Relaxed structures from a DFT study of a Si dangling bond (backed by three O) near the interface of SiO2 on Si0.75Ge0.25(001) strained to Si

They can include metastable forms and reference structures, such as a clean host or a free molecule. Learned potentials proposed many of the starting structures, and made any amorphous part.

A periodic cell (Ge20H5O69Si113, charge -1), relaxed in r2SCAN:
207
Lattice="10.8886 0 0 0 10.8886 0 0.5327 0.1803 30.2467" pbc="T T T"
O 8.341 2.711 0.245
O 2.837 8.173 0.192
Si 4.403 4.129 0.641
Si 3.951 9.308 0.64
Si 1.285 1.254 0.693
Si 7.262 1.568 0.748
Si 1.687 7.085 0.672
Si 7.478 7.375 0.749
Si 9.167 9.106 0.723
Si 9.485 3.768 0.8
Si 2.845 5.416 1.899
Si 8.36 5.519 1.942
Si 5.608 8.198 1.944
Si 2.838 0.035 1.968
Si 5.7 2.777 2.043
Si 0.11 8.218 1.981
Si 8.309 10.848 2.078
Si 0.071 2.601 2.167
Si 4.23 1.408 3.313
Si 1.516 4.059 3.328
Si 4.239 6.78 3.28
Si 7.03 4.155 3.381
Si 9.715 6.808 3.371
Si 1.488 9.56 3.353
Si 6.876 9.552 3.401
Si 9.629 1.279 3.507
Si 2.895 2.756 4.712
Ge 5.571 5.444 4.747
Si 2.891 8.176 4.656
Si 8.315 8.188 4.706
Si 8.33 2.757 4.768
Ge 0.154 5.41 4.757
Ge 0.138 10.829 4.841
Ge 5.524 10.912 4.777
Ge 1.553 6.835 6.126
Si 4.172 9.506 6.139
Ge 1.536 1.398 6.153
Ge 6.946 1.413 6.166
Si 4.213 4.079 6.152
Si 9.676 4.06 6.176
Ge 6.968 6.845 6.15
Si 9.626 9.479 6.187
Si 5.564 2.757 7.545
Si 2.887 5.446 7.535
Si 8.322 5.431 7.522
Si 5.559 8.197 7.525
Si 11.019 8.154 7.526
Si 2.859 10.874 7.531
Si 8.306 10.888 7.538
Si 0.141 2.73 7.555
Si 4.199 1.384 8.869
Si 9.65 1.373 8.911
Si 1.53 4.072 8.89
Si 6.964 4.085 8.896
Si 4.217 6.833 8.905
Si 9.667 6.794 8.88
Si 1.491 9.514 8.883
Si 6.931 9.539 8.891
Si 8.308 8.165 10.215
Si 2.894 2.741 10.267
Si 8.312 2.748 10.288
Ge 5.584 5.439 10.286
Ge 11.018 5.405 10.269
Si 2.862 8.201 10.271
Ge 5.536 10.911 10.267
Ge 11.005 10.86 10.289
Si 9.605 9.476 11.643
Ge 1.542 1.373 11.675
Ge 6.901 1.42 11.701
Si 4.228 4.07 11.691
Si 9.666 4.067 11.7
Ge 1.525 6.796 11.673
Ge 6.986 6.835 11.692
Si 4.174 9.57 11.679
Si 11.047 2.721 13.043
Si 10.945 8.108 13.004
Si 5.562 8.238 12.993
Si 8.231 10.825 12.983
Si 2.922 5.433 13.066
Si 8.343 5.434 13.092
Si 2.867 10.906 13.131
Si 5.543 2.785 13.161
Si 9.613 1.293 14.245
Si 1.427 9.436 14.313
Si 1.562 4.06 14.403
Si 4.276 6.889 14.371
Si 6.883 9.531 14.425
Si 6.982 4.141 14.501
Si 9.652 6.806 14.493
Si 4.189 1.422 14.56
Si 10.901 10.757 15.58
Si 8.378 2.655 15.695
Si 2.813 8.163 15.698
Ge 11.096 5.418 15.808
Ge 5.778 5.748 15.845
Si 8.272 8.222 15.798
Si 3.029 2.977 15.943
Ge 5.581 10.918 15.907
O 1.074 0.895 16.297
Si 10.078 3.628 16.971
Si 7.302 1.168 17.148
Si 4.214 4.606 17.08
Si 1.819 6.578 17.116
Si 3.961 9.611 17.102
Si 9.42 9.761 17.084
Si 0.807 2.016 17.438
O 2.317 2.631 17.443
Ge 6.944 7.192 17.506
O 3.033 5.61 17.646
O 8.372 10.91 17.644
H 3.026 10.54 17.796
O 5.023 3.982 18.347
H 9.65 3.996 18.333
O 6.811 2.021 18.449
O 1.107 7.221 18.43
O 9.997 8.969 18.398
Si 5.35 8.579 18.627
O 11.18 1.231 18.754
Si 6.328 3.419 19.11
O 7.554 4.488 19.139
O 9.595 6.425 19.183
Si 10.635 7.682 19.162
Si 8.015 6.039 19.389
O 5.934 9.888 19.451
O 4.797 7.545 19.783
Si 10.919 1.275 20.349
O 5.859 3.133 20.61
O 11.041 8.162 20.646
O 9.332 1.239 20.732
O 0.689 2.646 20.859
O 0.689 10.806 20.947
O 4.636 0.826 21
O 7.756 6.335 20.974
Si 5.638 10.452 20.95
O 3.267 3.022 21.217
Si 4.589 7.699 21.394
Si 4.714 2.38 21.464
O 1.597 5.014 21.608
Si 10.92 9.467 21.598
O 7.033 10.961 21.556
O 3.063 7.297 21.725
Si 8.591 0.295 21.84
Si 1.788 3.397 21.772
O 4.947 9.238 21.778
O 9.332 9.745 21.812
O 5.557 6.723 22.232
Si 7.049 6.137 22.433
Si 2.324 6.115 22.555
O 6.995 4.573 22.874
O 5.203 2.559 22.995
O 0.761 9.202 22.988
O 8.738 0.973 23.288
O 1.517 2.86 23.265
O 3.459 5.273 23.346
O 1.312 6.74 23.628
O 7.781 6.975 23.603
Si 6.201 3.526 23.84
H 1.963 3.249 24.026
Si 0.703 8.135 24.206
O 10.053 7.816 24.555
Si 8.074 1.209 24.739
O 7.199 2.573 24.675
O 5.334 4.393 24.892
Si 3.903 5.141 24.89
Si 8.621 7.254 24.971
O 7.153 10.809 25.13
O 1.505 8.756 25.429
O 2.747 4.189 25.527
O 4.011 6.59 25.565
O 9.291 1.429 25.774
O 8.749 5.847 25.78
O 7.924 8.386 25.905
O 5.395 8.851 25.952
Si 6.838 9.568 26.145
O 0.721 2.72 26.364
Si 4.465 7.707 26.667
Si 1.995 3.593 26.833
Si 10.139 2.24 26.884
Si 1.512 8.464 27.104
O 9.323 3.611 27.214
Si 8.931 5.188 27.253
O 3.204 8.408 27.34
O 3.051 2.647 27.607
O 6.896 10.223 27.636
O 5.202 4.183 27.657
O 5.381 6.866 27.744
O 1.113 10.02 27.715
O 1.584 4.842 27.758
O 5.324 1.476 27.995
O 7.533 5.333 28.038
O 10.35 1.22 28.127
O 10.074 6.019 28.055
Si 4.508 2.844 28.268
Si 5.96 5.474 28.314
Si 6.13 0.26 28.717
Si 0.569 5.575 28.777
Si 11.047 10.765 28.759
O 9.918 9.759 29.399
O 1.392 6.659 29.648
H 7.699 7.314 29.569
O 5.115 10.206 29.56
O 7.21 0.965 29.689
O 10.968 4.412 29.816
O 4.388 3.141 29.862
O 5.724 5.396 29.93
H 2.343 2.383 29.961
O 0.947 0.328 30.113

A periodic cell (Ge20H5O69Si113, net moment 1 μB), relaxed in r2SCAN:
207
Lattice="10.8886 0 0 0 10.8886 0 0.5327 0.1803 30.2467" pbc="T T T"
O 8.333 2.713 0.247
O 2.82 8.201 0.152
Si 4.409 4.121 0.632
Si 1.662 7.106 0.594
Si 3.942 9.323 0.628
Si 1.288 1.286 0.708
Si 9.145 9.11 0.75
Si 7.255 1.569 0.761
Si 9.447 3.784 0.835
Si 7.457 7.383 0.759
Si 2.818 5.42 1.843
Si 5.585 8.208 1.942
Si 2.832 0.045 1.967
Si 5.687 2.775 2.05
Si 8.325 5.529 1.966
Si 0.101 8.208 1.964
Si 8.294 10.855 2.097
Si 0.051 2.613 2.176
Si 4.22 1.409 3.322
Si 1.506 4.076 3.316
Si 4.208 6.78 3.257
Si 1.475 9.559 3.341
Si 7.004 4.155 3.395
Si 9.705 6.811 3.374
Si 6.855 9.555 3.408
Si 9.618 1.283 3.518
Si 2.88 2.765 4.708
Ge 5.538 5.451 4.741
Si 2.874 8.176 4.651
Si 8.301 8.191 4.709
Si 8.315 2.761 4.779
Ge 0.145 5.415 4.758
Ge 0.129 10.825 4.839
Ge 5.511 10.916 4.787
Ge 1.524 1.399 6.148
Ge 1.54 6.838 6.128
Ge 6.949 6.844 6.143
Si 4.158 9.504 6.138
Ge 6.934 1.414 6.174
Si 4.195 4.082 6.154
Si 9.667 4.064 6.178
Si 9.614 9.481 6.189
Si 5.551 2.761 7.549
Si 8.307 5.433 7.52
Si 2.873 5.45 7.539
Si 5.547 8.197 7.526
Si 11.008 8.156 7.53
Si 2.847 10.877 7.53
Si 8.296 10.889 7.544
Si 11.019 2.729 7.556
Si 4.188 1.384 8.87
Si 9.642 1.373 8.916
Si 1.517 4.072 8.893
Si 6.953 4.087 8.899
Si 4.208 6.833 8.909
Si 9.655 6.794 8.881
Si 1.481 9.517 8.887
Si 6.919 9.538 8.893
Si 8.298 8.165 10.219
Si 2.885 2.741 10.27
Si 8.303 2.748 10.292
Ge 5.575 5.441 10.291
Ge 11.006 5.405 10.271
Si 2.853 8.203 10.275
Ge 5.527 10.912 10.269
Ge 10.998 10.862 10.296
Si 9.597 9.475 11.646
Ge 1.535 1.374 11.681
Ge 6.893 1.418 11.703
Si 4.221 4.07 11.694
Si 9.658 4.066 11.706
Ge 1.516 6.794 11.674
Ge 6.979 6.834 11.697
Si 4.167 9.569 11.683
Si 10.938 8.105 13.008
Si 5.558 8.238 12.999
Si 8.225 10.825 12.987
Si 11.041 2.72 13.051
Si 2.913 5.434 13.07
Si 8.336 5.434 13.098
Si 2.86 10.907 13.136
Si 5.538 2.784 13.163
Si 9.607 1.29 14.252
Si 1.42 9.433 14.316
Si 1.556 4.059 14.411
Si 4.269 6.888 14.374
Si 6.881 9.53 14.431
Si 6.978 4.137 14.505
Si 9.648 6.802 14.501
Si 4.185 1.422 14.563
Si 10.897 10.753 15.588
Si 8.375 2.653 15.703
Si 2.806 8.161 15.702
Ge 11.091 5.413 15.821
Ge 5.771 5.742 15.845
Si 8.273 8.222 15.807
Si 3.026 2.976 15.949
Ge 5.58 10.92 15.907
O 1.073 0.894 16.295
Si 10.077 3.619 16.985
Si 4.209 4.605 17.086
Si 1.815 6.578 17.125
Si 3.957 9.615 17.096
Si 9.419 9.759 17.1
Si 7.299 1.165 17.155
Si 0.81 2.006 17.445
O 2.318 2.626 17.45
Ge 6.939 7.183 17.503
O 3.028 5.609 17.653
O 8.37 10.909 17.655
H 3.026 10.54 17.801
H 9.646 3.986 18.346
O 5.018 3.984 18.356
O 1.107 7.223 18.442
O 9.995 8.974 18.424
O 6.804 2.016 18.457
Si 5.34 8.569 18.611
O 11.203 1.203 18.761
Si 6.321 3.414 19.114
O 7.549 4.482 19.155
O 9.594 6.424 19.193
Si 10.635 7.68 19.174
Si 8.012 6.035 19.384
O 5.939 9.86 19.456
O 4.754 7.538 19.758
Si 10.923 1.241 20.349
O 5.848 3.123 20.616
O 9.334 1.184 20.715
O 11.044 8.145 20.669
O 0.672 2.615 20.88
O 4.653 0.8 21.015
O 7.751 6.34 20.973
Si 5.643 10.417 20.955
O 0.707 10.787 20.975
O 3.259 2.978 21.241
Si 4.562 7.677 21.366
Si 4.717 2.354 21.47
O 1.592 4.979 21.612
Si 10.939 9.449 21.62
O 7.042 10.9 21.575
O 3.035 7.282 21.721
Si 8.598 0.265 21.843
Si 1.779 3.36 21.782
O 4.936 9.205 21.778
O 9.36 9.726 21.877
O 5.516 6.673 22.189
Si 7.015 6.119 22.407
Si 2.326 6.082 22.541
O 6.995 4.56 22.866
O 5.212 2.537 23.003
O 0.796 9.173 23.019
O 8.739 0.99 23.273
O 1.505 2.843 23.286
O 3.468 5.255 23.339
O 1.327 6.69 23.649
O 7.689 6.978 23.604
Si 6.208 3.513 23.833
H 1.964 3.244 24.031
Si 0.659 8.06 24.179
O 10.008 7.756 24.47
Si 8.094 1.222 24.728
O 7.209 2.577 24.688
O 5.342 4.383 24.891
Si 3.919 5.134 24.876
Si 8.576 7.229 24.935
O 7.194 10.811 25.141
O 2.75 4.221 25.541
O 4.042 6.593 25.548
O 1.351 8.585 25.527
O 8.723 5.824 25.744
O 9.326 1.446 25.751
O 7.957 8.376 25.907
O 5.439 8.845 25.943
Si 6.885 9.57 26.147
O 0.759 2.706 26.386
Si 4.546 7.676 26.644
Si 2.135 9.442 26.661
Si 2.037 3.582 26.843
Si 10.158 2.25 26.87
O 9.356 3.623 27.214
Si 8.971 5.203 27.22
O 3.253 8.413 27.295
O 3.118 2.632 27.571
O 5.291 4.168 27.649
O 6.928 10.199 27.647
O 5.407 6.848 27.75
O 1.633 4.8 27.816
O 1.071 9.958 27.78
O 10.185 6.045 27.918
O 5.374 1.462 27.969
O 10.352 1.211 28.106
O 7.606 5.376 28.061
Si 4.57 2.835 28.247
Si 6.022 5.461 28.326
Si 6.157 0.248 28.718
Si 0.581 5.55 28.783
Si 11.015 10.787 28.803
O 9.905 9.771 29.418
O 1.381 6.755 29.505
O 5.108 10.209 29.535
H 7.707 7.334 29.57
O 7.226 0.95 29.699
O 4.421 3.132 29.835
O 10.917 4.476 29.848
O 5.762 5.383 29.932
H 2.345 2.418 29.972
O 0.967 0.354 30.102

A periodic cell (Ge20H5O69Si113, charge +1), relaxed in r2SCAN:
207
Lattice="10.8886 0 0 0 10.8886 0 0.5327 0.1803 30.2467" pbc="T T T"
O 2.807 8.223 0.118
O 8.346 2.719 0.229
Si 4.41 4.115 0.638
Si 1.66 7.116 0.572
Si 3.941 9.331 0.628
Si 1.307 1.311 0.728
Si 7.262 1.583 0.759
Si 9.441 3.8 0.845
Si 7.446 7.379 0.761
Si 9.137 9.098 0.771
Si 2.808 5.418 1.825
Si 5.576 8.209 1.941
Si 2.837 0.048 1.974
Si 8.314 5.531 1.976
Si 0.1 8.198 1.964
Si 5.691 2.777 2.054
Si 8.29 10.861 2.095
Si 0.043 2.62 2.179
Si 4.225 1.41 3.329
Si 1.504 4.08 3.314
Si 4.198 6.779 3.251
Si 1.474 9.557 3.339
Si 6.999 4.156 3.405
Si 9.702 6.807 3.379
Si 6.851 9.557 3.406
Si 9.614 1.283 3.521
Si 2.88 2.768 4.706
Ge 5.528 5.453 4.742
Si 2.871 8.175 4.651
Si 8.298 8.194 4.708
Ge 5.513 0.028 4.793
Si 8.312 2.76 4.784
Ge 0.144 5.415 4.763
Ge 0.127 10.824 4.838
Ge 1.523 1.401 6.146
Ge 1.539 6.84 6.131
Ge 6.944 6.846 6.141
Si 4.155 9.503 6.138
Ge 6.933 1.415 6.18
Si 4.191 4.083 6.158
Si 9.665 4.063 6.18
Si 9.612 9.482 6.189
Si 8.303 5.434 7.518
Si 2.87 5.451 7.542
Si 5.545 8.198 7.527
Si 11.005 8.158 7.531
Si 2.846 10.878 7.529
Si 8.296 10.89 7.548
Si 11.018 2.728 7.556
Si 5.549 2.762 7.551
Si 4.186 1.384 8.871
Si 9.642 1.373 8.918
Si 1.515 4.072 8.894
Si 6.951 4.089 8.9
Si 4.207 6.834 8.911
Si 9.652 6.794 8.88
Si 1.479 9.519 8.887
Si 6.917 9.539 8.894
Si 8.296 8.165 10.22
Si 2.883 2.742 10.271
Si 8.302 2.75 10.292
Ge 5.574 5.442 10.293
Ge 11.003 5.406 10.271
Si 2.852 8.204 10.275
Ge 5.525 10.913 10.27
Ge 10.997 10.863 10.298
Si 9.596 9.475 11.646
Ge 1.535 1.375 11.683
Ge 6.892 1.419 11.702
Si 4.22 4.07 11.695
Si 9.657 4.066 11.706
Ge 1.514 6.794 11.672
Ge 6.979 6.835 11.699
Si 4.166 9.57 11.684
Si 10.937 8.104 13.007
Si 5.558 8.239 12.999
Si 8.224 10.827 12.986
Si 11.04 2.721 13.052
Si 2.911 5.434 13.068
Si 8.336 5.434 13.099
Si 2.859 10.907 13.137
Si 5.538 2.784 13.163
Si 9.606 1.29 14.253
Si 1.419 9.431 14.315
Si 1.556 4.06 14.413
Si 4.267 6.889 14.372
Si 6.881 9.532 14.431
Si 6.979 4.136 14.505
Si 9.65 6.801 14.502
Si 4.186 1.422 14.563
Si 10.898 10.752 15.587
Si 8.374 2.653 15.706
Si 2.804 8.161 15.702
Ge 11.092 5.413 15.824
Ge 5.767 5.74 15.841
Si 8.278 8.226 15.804
Si 3.029 2.976 15.948
Ge 5.58 10.92 15.91
O 1.079 0.891 16.292
Si 10.078 3.617 16.986
Si 4.208 4.606 17.088
Si 1.817 6.578 17.126
Si 3.953 9.616 17.096
Si 9.421 9.762 17.103
Si 7.3 1.164 17.157
Si 0.814 2.005 17.437
O 2.321 2.624 17.45
Ge 6.936 7.186 17.49
O 3.03 5.611 17.66
O 8.371 10.909 17.662
H 3.026 10.537 17.811
O 5.016 3.985 18.361
H 9.654 3.979 18.352
O 1.113 7.224 18.45
O 9.997 8.98 18.434
O 6.803 2.012 18.464
Si 5.34 8.569 18.608
O 11.213 1.197 18.758
Si 6.323 3.415 19.109
O 7.551 4.483 19.153
O 9.596 6.425 19.196
Si 10.636 7.679 19.169
Si 8.009 6.04 19.358
O 5.931 9.863 19.462
O 4.763 7.54 19.77
Si 10.919 1.243 20.337
O 5.855 3.131 20.619
O 9.33 1.181 20.705
O 11.043 8.141 20.676
O 0.662 2.615 20.881
O 7.733 6.357 20.949
O 4.645 0.81 21.029
Si 5.633 10.426 20.953
O 0.703 10.793 20.987
O 3.258 2.992 21.238
Si 4.567 7.691 21.37
Si 4.718 2.368 21.464
O 1.587 4.98 21.607
Si 10.924 9.455 21.603
O 7.032 10.908 21.582
O 3.037 7.294 21.734
Si 8.588 0.269 21.829
Si 1.774 3.357 21.77
O 4.926 9.22 21.79
O 9.349 9.726 21.879
O 5.518 6.697 22.219
Si 7.02 6.133 22.383
Si 2.331 6.077 22.52
O 7.005 4.579 22.863
O 5.2 2.566 23.006
O 0.764 9.173 23.03
O 8.739 0.991 23.264
O 1.505 2.848 23.281
O 3.466 5.263 23.339
O 1.321 6.674 23.645
O 7.737 6.99 23.569
Si 6.213 3.533 23.821
H 1.983 3.247 24.014
Si 0.629 8.028 24.133
O 10.024 7.756 24.582
Si 8.089 1.235 24.71
O 7.208 2.59 24.68
O 5.36 4.417 24.889
Si 3.924 5.132 24.867
Si 8.553 7.219 24.935
O 7.187 10.824 25.138
O 2.761 4.227 25.545
O 1.396 8.575 25.501
O 4.011 6.604 25.556
O 9.326 1.45 25.735
O 8.686 5.814 25.742
O 7.91 8.366 25.893
O 5.407 8.881 25.965
Si 6.881 9.592 26.147
O 0.779 2.693 26.379
Si 4.611 7.642 26.628
Si 10.167 2.253 26.843
Si 2.05 3.578 26.843
Si 1.892 8.953 26.923
O 9.383 3.627 27.205
Si 8.981 5.2 27.212
O 3.289 8.389 27.341
O 3.133 2.627 27.564
O 5.316 4.157 27.641
O 6.941 10.198 27.648
O 5.453 6.83 27.732
O 1.639 4.796 27.815
O 1.087 9.964 27.78
O 10.214 6.06 27.865
O 5.377 1.449 27.951
O 10.362 1.192 28.069
O 7.637 5.36 28.084
Si 4.587 2.827 28.244
Si 6.053 5.435 28.338
Si 6.166 0.25 28.722
Si 0.586 5.562 28.774
Si 10.987 10.82 28.849
O 1.397 6.821 29.415
O 9.927 9.754 29.416
O 5.109 10.206 29.521
H 7.712 7.339 29.566
O 7.235 0.963 29.688
O 4.441 3.125 29.826
O 10.912 4.533 29.862
O 5.763 5.38 29.93
H 2.356 2.443 29.987
O 1.009 0.375 30.075

A periodic cell (Ge20H5O69Si113, net moment 1 μB), relaxed in r2SCAN:
207
Lattice="10.8886 0 0 0 10.8886 0 0.5327 0.1803 30.2467" pbc="T T T"
O 8.337 2.703 0.246
O 2.818 8.186 0.166
Si 4.411 4.117 0.635
Si 1.671 7.087 0.631
Si 3.943 9.311 0.632
Si 1.295 1.277 0.709
Si 9.161 9.099 0.735
Si 7.256 1.562 0.757
Si 9.458 3.767 0.833
Si 7.467 7.375 0.75
Si 2.829 5.405 1.865
Si 5.594 8.197 1.938
Si 2.837 0.036 1.97
Si 5.693 2.771 2.049
Si 8.338 5.521 1.957
Si 0.104 8.203 1.976
Si 8.302 10.844 2.084
Si 0.057 2.598 2.18
Si 4.225 1.404 3.321
Si 1.508 4.063 3.324
Si 4.22 6.773 3.264
Si 1.481 9.555 3.347
Si 7.013 4.15 3.391
Si 9.707 6.802 3.376
Si 6.864 9.547 3.402
Si 9.619 1.27 3.517
Si 2.886 2.756 4.712
Ge 5.549 5.443 4.744
Si 2.882 8.171 4.654
Si 8.305 8.185 4.709
Si 8.32 2.753 4.775
Ge 0.148 5.408 4.76
Ge 0.132 10.819 4.842
Ge 5.52 10.909 4.783
Ge 1.545 6.833 6.127
Ge 6.954 6.839 6.146
Si 4.165 9.501 6.137
Ge 1.528 1.394 6.151
Ge 6.939 1.409 6.172
Si 4.201 4.077 6.154
Si 9.67 4.057 6.177
Si 9.618 9.475 6.189
Si 5.556 2.756 7.548
Si 2.878 5.446 7.538
Si 8.312 5.428 7.52
Si 5.552 8.194 7.526
Si 11.012 8.152 7.529
Si 2.853 10.872 7.53
Si 8.3 10.886 7.543
Si 0.135 2.725 7.556
Si 4.192 1.381 8.87
Si 9.645 1.37 8.914
Si 1.521 4.07 8.892
Si 6.956 4.084 8.898
Si 4.212 6.831 8.908
Si 9.66 6.79 8.88
Si 1.484 9.514 8.885
Si 6.923 9.536 8.892
Si 8.302 8.163 10.217
Si 2.889 2.74 10.269
Si 8.306 2.746 10.29
Ge 5.58 5.439 10.289
Ge 11.011 5.404 10.27
Si 2.856 8.2 10.273
Ge 5.531 10.911 10.268
Ge 11.002 10.86 10.294
Si 9.601 9.475 11.644
Ge 1.538 1.373 11.678
Ge 6.896 1.418 11.702
Si 4.224 4.069 11.692
Si 9.661 4.065 11.703
Ge 1.519 6.794 11.672
Ge 6.982 6.833 11.695
Si 4.17 9.569 11.681
Si 11.043 2.72 13.047
Si 10.942 8.106 13.005
Si 5.56 8.238 12.995
Si 8.227 10.825 12.985
Si 2.916 5.434 13.067
Si 8.34 5.433 13.095
Si 2.863 10.906 13.133
Si 5.54 2.784 13.162
Si 9.609 1.292 14.248
Si 1.424 9.434 14.314
Si 1.559 4.06 14.406
Si 4.272 6.889 14.371
Si 6.88 9.531 14.427
Si 6.979 4.139 14.503
Si 9.651 6.804 14.495
Si 4.187 1.421 14.562
Si 10.901 10.756 15.582
Si 8.375 2.654 15.699
Si 2.81 8.162 15.7
Ge 11.094 5.417 15.813
Ge 5.773 5.746 15.843
Si 8.274 8.224 15.799
Si 3.028 2.977 15.944
Ge 5.58 10.918 15.909
O 1.077 0.895 16.293
Si 10.078 3.625 16.975
Si 4.212 4.606 17.082
Si 1.819 6.578 17.119
Si 3.957 9.611 17.102
Si 9.42 9.762 17.089
Si 7.3 1.166 17.152
Si 0.809 2.014 17.435
O 2.318 2.63 17.445
Ge 6.942 7.191 17.498
O 3.032 5.61 17.65
O 8.371 10.909 17.649
H 3.025 10.539 17.801
O 5.02 3.981 18.349
H 9.653 3.99 18.338
O 1.11 7.222 18.435
O 9.997 8.972 18.408
O 6.807 2.016 18.456
Si 5.349 8.577 18.622
O 11.187 1.222 18.751
Si 6.326 3.418 19.108
O 7.554 4.485 19.137
O 9.596 6.425 19.184
Si 10.635 7.681 19.161
Si 8.013 6.038 19.372
O 5.936 9.883 19.454
O 4.798 7.544 19.785
Si 10.918 1.27 20.341
O 5.858 3.139 20.613
O 9.331 1.23 20.723
O 11.04 8.156 20.652
O 0.683 2.642 20.857
Si 5.636 10.451 20.948
O 4.638 0.828 21.005
O 7.745 6.342 20.959
O 0.691 10.806 20.956
O 3.265 3.019 21.228
Si 4.591 7.703 21.391
Si 4.716 2.381 21.462
O 1.595 5.011 21.603
Si 10.916 9.468 21.59
O 7.031 10.955 21.564
O 3.063 7.301 21.729
Si 8.589 0.293 21.833
Si 1.782 3.39 21.766
O 4.942 9.241 21.782
O 9.333 9.743 21.826
O 5.554 6.729 22.243
Si 7.048 6.14 22.414
Si 2.331 6.107 22.538
O 7.002 4.582 22.874
O 5.205 2.565 22.997
O 0.754 9.198 22.994
O 8.74 0.978 23.281
O 1.502 2.867 23.266
O 3.464 5.272 23.341
O 1.322 6.725 23.632
O 7.797 6.983 23.58
Si 6.208 3.531 23.832
H 1.964 3.255 24.016
Si 0.688 8.109 24.174
O 10.065 7.802 24.601
Si 8.081 1.221 24.729
O 7.204 2.582 24.678
O 5.344 4.403 24.892
Si 3.913 5.14 24.878
Si 8.609 7.244 24.956
O 7.168 10.817 25.139
O 1.497 8.721 25.426
O 2.751 4.21 25.533
O 4.01 6.596 25.562
O 9.306 1.442 25.761
O 8.735 5.837 25.765
O 7.921 8.377 25.897
O 5.402 8.861 25.961
Si 6.857 9.575 26.146
O 0.748 2.71 26.376
Si 4.522 7.68 26.654
Si 2.025 3.584 26.835
Si 10.152 2.246 26.87
Si 1.647 8.631 27.049
O 9.354 3.62 27.219
Si 8.962 5.196 27.237
O 3.24 8.39 27.344
O 3.097 2.639 27.584
O 5.268 4.166 27.649
O 6.919 10.203 27.645
O 5.411 6.847 27.738
O 1.119 10.026 27.727
O 1.618 4.819 27.79
O 5.355 1.459 27.974
O 10.157 6.036 27.971
O 10.354 1.21 28.108
O 7.589 5.355 28.063
Si 4.553 2.833 28.252
Si 6.007 5.458 28.323
Si 6.145 0.246 28.718
Si 0.578 5.537 28.794
Si 11.036 10.786 28.788
O 9.943 9.745 29.4
O 1.385 6.723 29.547
O 5.107 10.198 29.54
H 7.711 7.323 29.563
O 7.217 0.95 29.696
O 4.417 3.129 29.842
O 10.943 4.435 29.846
O 5.746 5.386 29.93
H 2.351 2.416 29.982
O 0.979 0.348 30.095
